Relaxed point defects in CuLi5Si3O9 (P21)

Each is one defect in a periodic cell, named by the atoms that it adds and removes. Nearby atoms may have rearranged, and its site needn't be the most stable one. Unless it was free, the lattice is the bulk crystal's, which may come from another functional.

O in place of one Li atom (Cu6Li29O55Si18, charge -1, atomic moments summing to 2 μB), loosely relaxed in r2SCAN:
108
Lattice="-9.3568 4.6997 0.053 4.6035 4.6997 8.2136 4.7533 4.6997 -8.2665" pbc="T T T"
Si 0.76 7.057 -7.735
O 3.921 4.431 -7.229
O 0.836 6.561 -6.226
Li 0.869 4.619 -5.868
Li -2.293 9.431 -5.882
O -2.58 6.622 -5.8
Si 3.892 4.702 -5.685
O 4.126 6.333 -5.544
Li -0.774 6.96 -5.146
Li 2.286 7.013 -5.014
O 2.558 4.273 -4.934
Si -3.858 6.99 -4.903
Si 5.49 7.041 -4.896
O -4.121 8.651 -4.936
O -0.827 8.87 -4.792
O 5.457 6.544 -3.377
O -3.835 6.561 -3.357
Si -0.741 4.66 -3.27
Si -0.788 9.293 -3.251
Li 2.462 9.262 -3.235
O -0.471 10.929 -3.176
Li 2.451 4.724 -3.121
O -0.458 6.31 -3.082
O 2.218 6.647 -3.102
Li -3.857 4.63 -3.039
O -7.141 6.602 -3.028
Li -3.851 9.354 -2.999
O 0.634 4.016 -2.567
O 0.581 8.632 -2.541
Si 0.874 2.386 -2.37
O -2.052 4.287 -2.433
Li 6.929 7.079 -2.403
O -2.069 8.922 -2.363
Li -5.424 7.032 -2.299
Si 0.871 7.011 -2.338
Li 3.943 7.025 -2.331
Li -2.372 6.959 -2.196
O 3.918 4.263 -1.964
O 3.939 8.969 -2.008
O 0.736 11.405 -0.865
O 0.913 2.114 -0.753
O 0.935 6.644 -0.768
O -2.76 2.235 -0.467
Li -2.278 4.455 -0.501
Si 3.876 9.374 -0.468
Li -2.258 9.485 -0.523
Cu -8.524 4.746 -0.435
Si -5.537 4.704 -0.373
Si 3.929 4.678 -0.423
O -2.591 11.388 -0.449
Cu -0.929 12.484 -0.353
O 4.175 6.328 -0.285
O -2.653 6.494 -0.294
O 4.046 11.038 -0.286
O -5.278 6.351 -0.212
Cu -0.963 1.779 -0.142
Cu 0.737 9.477 -0.115
Cu 0.751 4.678 0.013
Cu -0.79 6.98 0.077
O -4.085 8.663 0.348
O 2.551 8.955 0.347
O -6.891 4.326 0.43
Si 5.515 7.082 0.431
O 5.148 8.695 0.353
O -4.332 4.003 0.527
O 2.648 4.297 0.461
Li 2.301 7.025 0.533
Li 2.117 11.767 0.521
Li 2.234 2.417 0.62
Si -3.916 7.005 0.556
O -0.916 4.126 0.806
O -0.95 9.059 0.766
O 5.586 6.675 1.968
O -3.983 6.649 2.107
Si -0.919 4.608 2.348
Si -0.863 9.389 2.342
Li 2.362 9.355 2.263
Li 2.404 4.698 2.433
O 2.045 6.615 2.391
Li -3.805 9.451 2.399
Li -4.013 4.713 2.455
O -0.627 6.261 2.496
O -7.31 6.691 2.557
O -0.611 11.007 2.617
O 0.49 8.652 3
O -2.271 4.254 3.115
Li 3.912 6.815 3.082
O 0.384 3.965 3.172
Si 0.72 6.997 3.193
Li 6.951 7.057 3.242
Li -5.526 7.29 3.213
O -2.139 8.911 3.158
O 4.039 4.59 3.341
Li -2.452 6.995 3.274
O 3.852 8.997 3.389
O 0.695 6.691 4.765
Si 3.845 4.697 5.005
Li -2.311 9.381 5.003
O 2.372 4.031 5.077
Li 0.699 4.742 5.12
O 4.155 6.428 5.083
O -2.509 6.438 5.165
O -4.035 8.519 5.385
Si -3.88 6.943 5.791
Li -0.837 7.013 5.898
Li 2.207 7.062 5.867
O -0.852 8.971 6.306
O 3.784 4.823 6.84

O in place of one Li atom (Cu6Li29O55Si18, charge -3), loosely relaxed in r2SCAN:
108
Lattice="-9.3568 4.6997 0.053 4.6035 4.6997 8.2136 4.7533 4.6997 -8.2665" pbc="T T T"
Si 0.884 6.997 -7.74
O 0.841 6.583 -6.2
Li -2.279 9.417 -5.967
Li 0.804 4.607 -5.804
Si 3.814 4.656 -5.754
O -2.578 6.621 -5.804
O 4.043 6.282 -5.528
Li -0.789 6.969 -5.131
O 2.506 4.228 -4.964
O -4.166 8.652 -5.043
Si -3.855 7 -4.921
Si 5.419 7.003 -4.912
Li 2.234 7.057 -4.932
O -0.842 8.985 -4.89
O -3.806 6.596 -3.376
O 5.521 6.636 -3.358
Si -0.763 9.407 -3.351
Si -0.736 4.674 -3.19
Li 2.44 9.385 -3.232
O -7.16 6.546 -3.055
O -0.475 11.037 -3.096
Li -3.841 4.671 -3.035
Li 2.439 4.727 -2.97
O -0.439 6.321 -2.999
O 2.201 6.664 -3.024
Li -3.833 9.403 -2.935
O 0.635 8.727 -2.797
O 0.608 3.918 -2.556
O -2.019 9.007 -2.444
Si 0.895 2.308 -2.317
O -2.047 4.277 -2.347
Li -5.414 7.03 -2.308
Li 3.939 7 -2.261
Si 0.854 7.155 -2.323
Li -2.295 11.732 -2.258
Li -2.461 7.114 -2.147
O 4.01 4.195 -2.013
O 3.957 9.015 -2.031
O 1.084 11.304 -0.882
O 0.974 1.909 -0.759
O 0.758 7.24 -0.732
Si -5.436 4.606 -0.495
O -5.155 6.196 -0.504
Li 7.107 9.336 -0.54
Si 3.968 9.359 -0.471
Li -2.151 9.478 -0.527
Si 3.831 4.639 -0.436
Li -2.361 4.764 -0.448
O 2.251 5.127 -0.402
O 4.3 6.357 -0.363
O -2.587 1.879 -0.344
O -2.769 6.605 -0.298
O 4.175 11.015 -0.314
O -2.432 11.44 -0.342
Cu -0.969 6.975 -0.068
Cu -0.538 11.734 0.045
Cu -0.715 2.314 0.057
O -3.776 8.898 0.119
Cu 0.835 9.324 0.113
Cu -8.621 4.55 0.171
Cu 0.609 4.679 0.153
O -4.127 3.932 0.342
O 5.32 8.696 0.264
O -6.724 4.226 0.408
Li 2.25 6.862 0.431
Si 5.57 7.022 0.425
O 2.72 8.958 0.423
Si -4.142 7.256 0.465
Li 2.314 11.676 0.529
Li 2.138 2.345 0.601
O -5.752 8.103 0.753
O -1.04 4.259 0.9
O 8.362 9.044 0.876
O -0.907 9.086 0.87
O -4.016 6.733 2.011
O 5.503 6.667 1.982
Li 2.375 9.118 2.3
Li -3.911 9.374 2.254
Li -4.012 4.846 2.367
O 2.034 6.908 2.371
Si -0.924 9.402 2.435
Si -0.955 4.672 2.462
O -7.446 6.593 2.503
O -0.622 6.288 2.629
Li -5.746 7.557 2.603
O -0.642 11.03 2.658
Li 3.783 6.547 2.967
Li -2.54 7.074 3.143
O 0.303 3.922 3.246
O -2.325 4.298 3.176
O 0.349 8.673 3.242
O -2.272 8.996 3.168
Si 0.739 7.03 3.269
Li 6.882 7.011 3.26
O 3.908 4.521 3.417
O 3.837 9.086 3.459
O 0.824 6.584 4.809
Si 3.88 4.678 4.992
O -2.541 6.609 5.009
Li -2.309 9.324 5.048
Li 0.803 4.654 5.119
O 4.117 6.314 5.264
O -4.128 8.636 5.707
O 2.574 4.249 5.815
Li -0.814 6.919 5.829
Si -3.844 7.001 5.832
Li 2.267 7.044 5.973
O -0.829 8.791 6.203

O in place of one Li atom (Cu6Li29O55Si18, charge -2, atomic moments summing to 1 μB), loosely relaxed in r2SCAN:
108
Lattice="-9.3568 4.6997 0.053 4.6035 4.6997 8.2136 4.7533 4.6997 -8.2665" pbc="T T T"
Si 0.758 7.085 -7.728
O 3.796 4.425 -7.242
O 0.83 6.568 -6.224
Li 0.881 4.611 -5.878
Li -2.318 9.453 -5.896
O -2.577 6.62 -5.797
Si 3.866 4.709 -5.701
O 4.127 6.331 -5.537
Li -0.773 6.964 -5.148
Li 2.29 7.025 -5.022
O -4.119 8.667 -4.988
O 2.56 4.271 -4.904
Si -3.855 7.007 -4.909
Si 5.483 7.06 -4.884
O -0.851 8.88 -4.808
O 5.467 6.54 -3.371
O -3.837 6.601 -3.357
Si -0.726 4.661 -3.286
Si -0.785 9.289 -3.263
Li 2.465 9.26 -3.225
O -0.458 10.916 -3.172
Li 2.449 4.724 -3.104
O -0.435 6.312 -3.112
O 2.239 6.649 -3.111
Li -3.856 4.65 -3.04
O -7.147 6.611 -3.022
Li -3.841 9.356 -3.006
O 0.632 4.008 -2.567
O 0.592 8.626 -2.586
Si 0.854 2.372 -2.363
O -2.046 4.321 -2.45
Si 0.887 7.014 -2.354
Li 6.969 7.126 -2.413
O -2.061 8.908 -2.372
Li -5.433 7.044 -2.294
Li 3.957 7.025 -2.33
Li -2.37 6.957 -2.205
O 3.929 4.277 -1.959
O 3.964 8.971 -2.014
O 0.818 11.352 -0.882
O 0.889 2.09 -0.761
O 0.949 6.664 -0.786
Li -2.279 4.422 -0.512
Si 3.902 9.381 -0.474
Li -2.224 9.489 -0.537
O -2.589 11.381 -0.486
O -2.754 2.338 -0.445
Si -5.577 4.718 -0.367
Si 3.935 4.69 -0.417
O 4.179 6.337 -0.272
O -2.681 6.506 -0.307
O 4.064 11.044 -0.296
Cu -1.001 1.624 -0.153
O -5.297 6.364 -0.205
Cu -0.828 12.348 -0.246
Cu -0.803 6.843 -0.043
Cu 0.744 9.315 0.016
Cu 0.794 4.538 0.18
O 5.18 8.707 0.335
O -6.944 4.349 0.412
Si 5.544 7.094 0.41
O -4.082 8.675 0.352
O 2.593 8.948 0.353
O 2.663 4.286 0.469
Li 2.277 7.016 0.547
Li 2.095 11.755 0.507
Li 2.206 2.385 0.611
O -4.387 4.02 0.554
Si -3.931 7.016 0.558
O -0.961 4.334 0.827
O -0.977 9.082 0.79
O 5.623 6.694 1.947
O -3.995 6.67 2.111
Li 2.372 9.351 2.265
Si -0.961 4.674 2.391
O 2.021 6.617 2.41
Si -0.859 9.403 2.359
Li -3.769 9.47 2.368
Li -4.035 4.738 2.464
Li 2.386 4.682 2.52
O -7.326 6.715 2.549
O -0.656 6.308 2.611
O -0.609 11.021 2.636
O -2.313 4.265 3.13
Li 3.937 6.717 3.069
O 0.488 8.672 3.053
O 0.324 3.973 3.193
Si 0.722 7.016 3.247
Li -5.546 7.332 3.238
O -2.138 8.938 3.174
O 4.09 4.671 3.31
Li -2.468 7.044 3.293
Li 6.953 7.06 3.253
O 3.865 9.005 3.373
O 0.742 6.705 4.819
O 2.384 3.983 4.866
Si 3.86 4.675 4.992
Li -2.318 9.392 5.009
Li 0.735 4.745 5.116
O -2.48 6.428 5.145
O 4.14 6.436 5.075
O -4.011 8.47 5.297
Si -3.852 6.923 5.79
Li -0.828 7.019 5.91
Li 2.262 7.084 5.902
O -0.85 8.986 6.313
O 3.699 4.703 6.73
Cu -3.987 9.389 7.698

O in place of one Cu atom (Cu5Li30O55Si18, charge -1), loosely relaxed in r2SCAN:
108
Lattice="-9.3568 4.6997 0.053 4.6035 4.6997 8.2136 4.7533 4.6997 -8.2665" pbc="T T T"
Cu -3.814 9.067 -8.092
O 0.824 6.623 -6.264
Li -2.241 9.373 -5.956
Li 0.817 4.67 -5.899
Si 3.854 4.693 -5.889
O -2.556 6.626 -5.752
O 4.144 6.319 -5.662
Li -0.758 7.059 -5.172
O 2.529 4.28 -5.11
O -4.163 8.674 -5.105
Si -3.882 7.02 -4.955
Li 2.294 7.004 -5.015
Si 5.515 7.021 -5.015
O -0.762 8.993 -4.838
O 5.556 6.66 -3.454
O -3.866 6.664 -3.393
Si -0.716 9.371 -3.281
Si -0.727 4.662 -3.239
Li 2.439 4.662 -3.236
O -7.139 6.64 -3.153
Li 2.452 9.4 -3.213
Li -3.856 4.73 -3.052
O -0.436 6.313 -3.105
O 2.221 6.585 -3.134
Li -3.837 9.395 -3.102
O -0.414 11.02 -3.15
O 0.635 8.658 -2.637
O 0.612 3.949 -2.531
Si 0.908 2.31 -2.384
O -2.056 4.292 -2.425
Li -5.445 7.035 -2.359
Si 0.899 7.046 -2.374
Li 3.938 7.036 -2.39
O -2.035 8.994 -2.446
Li -2.373 7.047 -2.315
Li -2.307 11.734 -2.262
O 3.936 4.266 -2.076
O 3.919 8.956 -2.039
O 1.061 11.472 -0.891
O 1.036 1.887 -0.838
O 0.927 6.728 -0.798
Li -2.287 9.344 -0.585
Li 7.148 9.439 -0.591
Li -2.325 4.61 -0.535
Si 3.912 4.704 -0.541
O -2.726 6.543 -0.451
Si 3.991 9.399 -0.506
O 4.296 11.052 -0.465
Si -5.473 4.651 -0.419
O 4.247 6.326 -0.438
O -2.494 2.013 -0.344
O -2.517 11.238 -0.34
O -5.303 6.316 -0.225
Cu -0.852 6.735 -0.171
Cu -0.652 11.52 -0.133
Cu -0.6 2.336 0.023
Cu 0.737 4.616 0.043
O 5.369 8.677 0.161
O -4.104 4.007 0.329
O 2.625 4.299 0.328
O -4.143 8.663 0.299
Si 5.519 7.026 0.387
Si -3.834 2.357 0.469
Li 2.273 2.355 0.509
O -6.703 4.154 0.468
Si -3.949 7.011 0.477
O 2.806 9.181 0.511
Li 2.279 11.357 0.514
Li 1.643 7.739 0.599
O -1.001 4.381 0.84
O 8.386 9.066 0.756
O 0.195 9.289 0.849
O -1.212 8.653 0.86
O 5.41 6.674 1.939
O -3.919 6.653 2.032
Li 2.359 4.846 2.182
Li 2.403 9.427 2.325
Li -3.918 4.707 2.413
Si -0.909 4.682 2.424
O 1.98 6.76 2.381
Li -3.924 9.437 2.386
Si -0.82 9.376 2.356
O -7.298 6.628 2.451
O -0.633 11.029 2.577
O -0.636 6.297 2.671
Li 3.805 7.092 2.973
O 0.459 3.968 3.092
Li 6.914 7.015 3.14
Li -5.525 7.084 3.103
O -2.21 9.055 3.121
O -2.223 4.222 3.189
Li -2.429 7.126 3.192
O 3.785 4.362 3.349
Si 0.719 7.017 3.333
O 0.366 8.647 3.312
O 3.877 8.986 3.422
Si 3.865 4.682 4.92
O 0.824 6.564 4.862
O -2.491 6.63 5.024
Li -2.271 9.416 4.987
O 4.148 6.327 5.115
Li 0.781 4.641 5.159
O -4.105 8.67 5.545
O 2.589 4.271 5.799
Si -3.807 7.055 5.814
Li -0.796 7.04 5.869
Li 2.295 7.049 5.951
O -0.827 8.999 6.241

O in place of one Cu atom (Cu5Li30O55Si18, charge -3), loosely relaxed in r2SCAN:
108
Lattice="-9.3568 4.6997 0.053 4.6035 4.6997 8.2136 4.7533 4.6997 -8.2665" pbc="T T T"
Cu -3.722 9.033 -8.068
O 0.812 6.579 -6.31
Li -2.216 9.345 -5.956
Si 3.863 4.661 -5.93
O -2.565 6.685 -5.789
O 4.155 6.293 -5.68
O 2.51 4.277 -5.18
Li -0.771 7.028 -5.213
Li 2.282 6.905 -5.05
O -4.181 8.67 -5.087
Si -3.913 7 -4.978
Si 5.529 6.976 -5.024
O -0.739 8.981 -4.831
O 5.575 6.617 -3.462
O -3.827 6.666 -3.411
Li 2.459 4.564 -3.277
Si -0.763 4.666 -3.289
Si -0.694 9.364 -3.277
O 2.214 6.52 -3.168
Li 2.46 9.427 -3.232
Li -3.878 4.76 -3.067
O -0.455 6.315 -3.128
O -7.103 6.715 -3.095
Li -3.83 9.339 -3.108
O -0.399 11.011 -3.129
O 0.585 3.962 -2.6
O 0.663 8.637 -2.646
Si 0.906 2.337 -2.378
O -2.063 4.281 -2.443
Si 0.903 7.014 -2.415
Li 3.938 7.003 -2.424
O -2.011 8.987 -2.443
Li -2.348 7.035 -2.327
Li -2.259 11.696 -2.26
Li -5.351 6.985 -2.214
O 3.946 4.255 -2.068
O 3.934 8.941 -2.11
O -5.383 4.396 -1.921
O 0.952 11.576 -0.856
O 0.995 1.921 -0.831
O 0.936 6.696 -0.842
O -2.749 6.523 -0.583
Si 4.047 9.393 -0.58
Li 7.23 9.436 -0.607
Li -2.312 4.715 -0.549
Si 3.906 4.715 -0.539
O 4.268 6.349 -0.505
Li -2.319 9.252 -0.539
O 4.323 11.054 -0.521
O -2.461 1.983 -0.355
Si -5.381 4.78 -0.358
O -2.471 11.21 -0.381
O -5.228 6.392 -0.113
Cu -0.707 7.086 -0.008
O 5.452 8.684 0.034
Cu -0.55 2.537 0.096
Cu 0.702 4.759 0.059
Cu -0.617 10.787 0.171
O -4.034 4.006 0.34
O 2.596 4.366 0.323
Si 5.559 7.033 0.31
O -4.171 8.764 0.346
Si -3.809 2.354 0.434
O -6.611 4.165 0.487
Li -6.998 7.064 0.531
O 2.899 9.12 0.454
Li 2.288 11.466 0.473
Si -3.532 7.225 0.648
Li 1.543 7.866 0.569
O 8.464 9.044 0.718
O -1.028 4.384 0.872
O -1.927 8.089 1.098
O 0.252 9.278 1.093
O 5.374 6.766 1.876
O -3.866 6.625 2.111
Li 2.315 4.882 2.175
Si -0.96 9.262 2.225
Li 2.178 9.481 2.151
Li 5.384 9.311 2.254
Li -3.981 9.537 2.34
Li -3.904 4.715 2.39
O -7.279 6.607 2.446
O 1.89 6.801 2.386
Si -0.933 4.624 2.466
O -0.656 11.02 2.599
O -0.683 6.199 2.8
Li 3.72 7.197 2.822
Li -5.495 7.097 3.019
O 0.461 3.917 3.089
O -2.24 4.114 3.208
Li -2.418 7.258 3.206
O -2.326 9.282 3.165
Li -2.426 11.576 3.19
O 3.757 4.397 3.316
Si 0.648 7.004 3.387
O 0.106 8.55 3.438
O 3.789 9.038 3.363
Si 3.875 4.696 4.889
O 0.865 6.533 4.903
Li -2.211 9.504 5.013
Li 0.817 4.625 5.145
O 4.159 6.332 5.113
O -2.48 6.658 5.082
O -4.096 8.688 5.498
O 2.619 4.245 5.779
Si -3.817 7.088 5.843
Li -0.767 7.14 5.882
Li 2.317 7.059 5.965

O in place of one Cu atom (Cu5Li30O55Si18, charge -2, atomic moments summing to 1 μB), loosely relaxed in r2SCAN:
108
Lattice="-9.3568 4.6997 0.053 4.6035 4.6997 8.2136 4.7533 4.6997 -8.2665" pbc="T T T"
Cu -3.712 9.031 -8.069
O 0.82 6.588 -6.286
Li -2.206 9.394 -5.958
Si 3.879 4.648 -5.933
O -2.536 6.6 -5.8
O 4.162 6.28 -5.687
O 2.538 4.257 -5.167
Li -0.765 7.051 -5.208
O -4.147 8.638 -5.131
Li 2.284 6.928 -5.016
Si -3.893 6.969 -5.033
Si 5.526 6.992 -5.03
O -0.766 8.983 -4.812
O -3.88 6.622 -3.467
O 5.571 6.631 -3.468
Li 2.438 4.576 -3.275
Si -0.765 4.659 -3.261
Si -0.718 9.366 -3.258
Li 2.453 9.411 -3.239
Li -3.898 4.71 -3.121
O -0.489 6.314 -3.128
O 2.18 6.529 -3.099
O -7.107 6.746 -3.069
Li -3.824 9.369 -3.128
O -0.42 11.015 -3.108
O 0.638 8.64 -2.628
O 0.569 3.973 -2.53
O -2.088 4.289 -2.443
Si 0.848 7.018 -2.381
Li 3.935 7.011 -2.42
O -2.029 8.981 -2.412
Si 0.899 2.346 -2.347
Li -5.369 7.042 -2.301
Li -2.388 7.018 -2.349
Li -2.286 11.722 -2.245
O 3.948 4.294 -2.114
O 3.937 8.952 -2.089
O 1.038 11.518 -0.875
O 0.999 1.899 -0.811
O 0.759 6.718 -0.798
Si 3.9 4.721 -0.577
Si 4.026 9.397 -0.556
Li 7.203 9.42 -0.596
Li -2.279 4.72 -0.547
O 4.235 6.357 -0.478
O -2.567 6.588 -0.507
Li -2.336 9.355 -0.518
O 4.309 11.055 -0.492
O -2.474 1.956 -0.35
Si -5.347 4.763 -0.395
O -2.491 11.234 -0.349
O -5.087 6.393 -0.234
Cu 0.736 4.679 0.042
Cu -0.583 2.471 0.098
Cu -0.784 7.451 0.09
O 5.399 8.681 0.108
Cu -0.511 11.187 0.243
O -4.021 4 0.328
O 2.606 4.325 0.287
Si 5.531 7.025 0.349
O -4.174 8.742 0.271
O 2.83 9.161 0.449
Si -3.808 2.345 0.451
O -6.602 4.307 0.486
Li -7 7.028 0.533
Li 2.278 11.195 0.478
Si -3.657 7.165 0.575
Li 1.683 7.718 0.564
O 8.464 9.011 0.712
O -1.002 4.403 0.836
O -0.027 9.202 0.802
O -2.053 8.173 1.267
O 5.386 6.705 1.906
O -3.939 6.61 2.069
Li 2.356 4.838 2.158
Si -0.989 9.257 2.222
Li 5.416 9.308 2.284
Li 2.345 9.386 2.269
Si -0.921 4.642 2.43
Li -3.921 4.71 2.405
O -7.276 6.636 2.443
O 1.952 6.766 2.359
Li -3.903 9.473 2.363
O -0.609 11.004 2.422
O -0.655 6.233 2.721
Li 3.793 7.078 2.959
O 0.457 3.932 3.084
Li -5.507 7.091 3.064
O -2.227 4.143 3.185
Li -2.45 7.248 3.163
Li -2.412 11.529 3.217
O 3.792 4.389 3.335
Si 0.687 7.007 3.323
O 0.241 8.594 3.257
O -2.239 9.354 3.296
O 3.843 8.976 3.401
Si 3.877 4.695 4.909
O 0.844 6.582 4.858
O -2.499 6.649 5.025
Li 0.802 4.653 5.134
O 4.167 6.337 5.116
Li -2.243 9.52 5.113
O -4.108 8.679 5.551
O 2.601 4.268 5.782
Si -3.811 7.07 5.828
Li -0.791 7.099 5.87
Li 2.289 7.058 5.97
O -0.772 9.046 6.272

O in place of one Si atom (Cu6Li30O55Si17, charge -2, atomic moments summing to 1.9 μB), loosely relaxed in r2SCAN:
108
Lattice="-9.3568 4.6997 0.053 4.6035 4.6997 8.2136 4.7533 4.6997 -8.2665" pbc="T T T"
Si 0.849 7.028 -7.75
O 0.822 6.597 -6.218
Si 3.889 4.655 -5.972
Li -2.176 9.423 -5.898
Li 0.823 4.667 -5.843
O 4.161 6.283 -5.738
O -2.507 6.579 -5.734
O 2.574 4.256 -5.158
O -4.121 8.641 -5.206
Si -3.849 7.001 -4.977
Li -0.742 6.975 -5.036
Li 2.316 6.965 -5.028
Si 5.497 6.988 -5.023
O -0.761 8.863 -4.758
O 5.464 6.615 -3.468
O -3.881 6.672 -3.411
Li 2.378 4.535 -3.207
Si -0.729 4.605 -3.192
Li 2.399 9.198 -3.202
Si -0.82 9.41 -3.224
O -0.756 10.998 -3.176
Li -3.849 4.735 -3.092
O 2.187 6.626 -3.144
O -7.171 6.683 -3.146
O -0.441 6.267 -3.049
Li -3.83 9.357 -3.04
O 0.566 3.859 -2.475
O 0.564 8.667 -2.5
Si 0.795 2.063 -2.387
O -2.104 4.332 -2.4
Li -5.476 7.01 -2.354
Li 3.917 6.98 -2.385
O -2.095 8.853 -2.375
Li -2.297 11.753 -2.401
Li -2.37 6.978 -2.267
Si 0.865 7.04 -2.343
O 3.924 4.293 -2.017
O 3.928 8.923 -1.983
O 0.959 1.911 -0.752
O 0.977 6.66 -0.78
Li 7.071 9.411 -0.596
Li -2.297 4.685 -0.503
Si 3.878 4.67 -0.47
Li -2.236 9.362 -0.539
Si 3.846 9.383 -0.461
O -2.652 1.912 -0.388
Si -5.414 4.718 -0.403
O -2.682 11.324 -0.402
O 0.952 11.725 -0.404
O 4.087 6.33 -0.294
O -5.23 6.377 -0.25
O -2.642 6.603 -0.325
O 4.119 11.035 -0.303
Cu 0.695 4.537 -0.177
Cu 0.684 9.85 -0.248
Cu -0.846 11.716 -0.193
Cu -0.777 2.224 -0.062
Cu -0.763 6.899 -0.023
O 5.155 8.679 0.342
O -4.102 3.984 0.364
O 2.607 4.231 0.392
O -4.133 8.704 0.357
O 2.519 9.023 0.367
Li 2.27 2.294 0.545
O -6.67 4.32 0.503
Si 5.415 7.028 0.456
Si -3.919 7.051 0.533
Li 2.221 7.087 0.529
O 8.433 9.035 0.672
Li 2.413 11.8 0.659
O -0.987 4.265 0.802
O -0.84 8.955 0.766
O 5.419 6.629 1.997
O -3.974 6.64 2.067
Li 2.362 4.662 2.269
Si -0.858 9.351 2.327
Li 2.357 9.38 2.296
Si -0.896 4.632 2.362
O 2.05 6.625 2.394
Li -3.95 4.707 2.536
O -0.603 6.265 2.533
O -7.286 6.638 2.48
Li -3.948 9.406 2.457
O -0.589 10.974 2.555
O 0.458 3.942 3.085
Li 3.814 7.077 3.093
O 0.462 8.638 3.088
O -2.201 8.956 3.087
O -2.201 4.181 3.152
Si 0.734 6.984 3.236
Li 6.924 7.019 3.177
Li -2.504 7.074 3.158
Li -5.493 7.054 3.356
O 3.854 9.001 3.439
O 3.846 4.33 3.454
O -2.251 6.321 4.806
O 0.755 6.633 4.794
Si 3.788 4.827 4.978
O 3.88 6.544 4.995
Li -2.378 9.253 5.068
Li 0.709 4.699 5.159
O -2.674 7.347 5.647
O 2.501 4.331 5.801
O -4.141 9.513 5.834
Li -0.834 7.066 5.916
Li 2.194 7.11 5.923
O -0.728 9.08 6.26
Cu -3.871 8.997 7.736

O in place of one Si atom (Cu6Li30O55Si17, charge -4, atomic moments summing to 1.9 μB), loosely relaxed in r2SCAN:
108
Lattice="-9.3568 4.6997 0.053 4.6035 4.6997 8.2136 4.7533 4.6997 -8.2665" pbc="T T T"
Si 0.9 7.027 -7.756
O 0.867 6.614 -6.217
Si 3.873 4.709 -6.01
Li -2.26 9.408 -5.962
O -2.592 6.58 -5.876
O 4.137 6.328 -5.698
O 2.542 4.279 -5.258
Li -0.79 6.924 -5.17
O -4.158 8.652 -5.22
Si -3.882 7.002 -5.038
Li 2.285 6.999 -4.985
Si 5.484 7.031 -5.022
O -0.879 8.808 -4.846
O -3.865 6.636 -3.476
O 5.494 6.624 -3.48
O 2.193 2.26 -3.27
Li 2.374 4.419 -3.268
Si -0.867 9.358 -3.314
O -0.798 10.947 -3.275
O 2.166 6.501 -3.153
Li -3.904 4.705 -3.099
Si -0.762 4.65 -3.121
Li -3.829 9.379 -3.074
O -0.488 6.295 -2.944
O 0.536 8.64 -2.673
Li 2.14 9.867 -2.567
Si 0.819 2.12 -2.466
O 0.501 3.901 -2.36
O -2.157 4.371 -2.364
Li -5.467 6.995 -2.41
Si 0.891 7.063 -2.38
Li 3.889 7.06 -2.422
O -2.114 8.807 -2.418
Li -2.279 11.779 -2.439
Li -2.379 6.94 -2.288
O 3.979 4.229 -2.05
O 3.964 8.87 -1.951
O 0.984 1.883 -0.824
O 1.031 6.792 -0.782
O 2.127 9.929 -0.658
O 0.827 12.175 -0.723
Li -2.317 9.297 -0.576
Li 7.12 9.505 -0.615
Li -2.331 4.656 -0.459
Si 3.932 4.688 -0.525
O -2.607 11.173 -0.47
O -2.538 2.054 -0.37
Si -5.429 4.701 -0.393
O 4.198 6.317 -0.425
Si 3.675 9.365 -0.417
Cu -0.809 11.645 -0.405
O -5.211 6.366 -0.274
O -2.618 6.605 -0.311
O 4.237 11.023 -0.303
Cu 0.699 4.658 -0.194
Cu -0.723 6.918 -0.036
Cu 0.502 9.499 -0.047
Cu -0.633 2.43 0.067
O 5.536 8.731 0.065
O 2.624 4.311 0.335
Si 5.511 7.122 0.316
Li 2.241 11.627 0.3
O -4.109 4.003 0.378
O -4.131 8.68 0.355
Li 2.282 2.361 0.492
O -6.707 4.354 0.487
Si -3.911 7.034 0.538
Li 2.339 7.003 0.561
O 8.525 9.207 0.626
O -0.957 4.357 0.834
O -1.033 8.953 0.834
O 3.335 8.521 0.958
O 5.454 6.694 1.872
O -3.992 6.608 2.065
Li 5.35 9.326 2.171
Li 2.33 4.683 2.253
Li 2.399 9.414 2.289
Si -0.954 4.667 2.421
O 1.951 6.582 2.423
O -7.327 6.691 2.425
Si -0.963 9.362 2.398
Li -3.963 9.509 2.395
Li -4.009 4.651 2.512
O -0.683 6.292 2.616
O -0.651 10.984 2.551
Li 3.758 7.357 2.692
O 0.42 3.975 3.108
O -2.282 4.197 3.123
Li 6.888 7.073 3.086
O 0.378 8.639 3.119
O -2.304 8.988 3.139
Li -2.566 7.013 3.297
Si 0.671 6.984 3.293
Li -5.504 7.073 3.305
O 3.839 4.358 3.375
O 3.851 9.108 3.516
Si 3.832 4.893 4.887
O 0.762 6.651 4.851
O 3.889 6.6 4.971
O -2.287 6.833 5.052
Li -2.438 8.67 5.121
Li 0.706 4.71 5.299
O -4.034 9.583 5.642
O 2.595 4.368 5.765
Li 2.223 7.137 5.937
Li -0.778 7.025 6.005
O -0.785 9.04 6.273
Cu -3.905 9.286 7.677
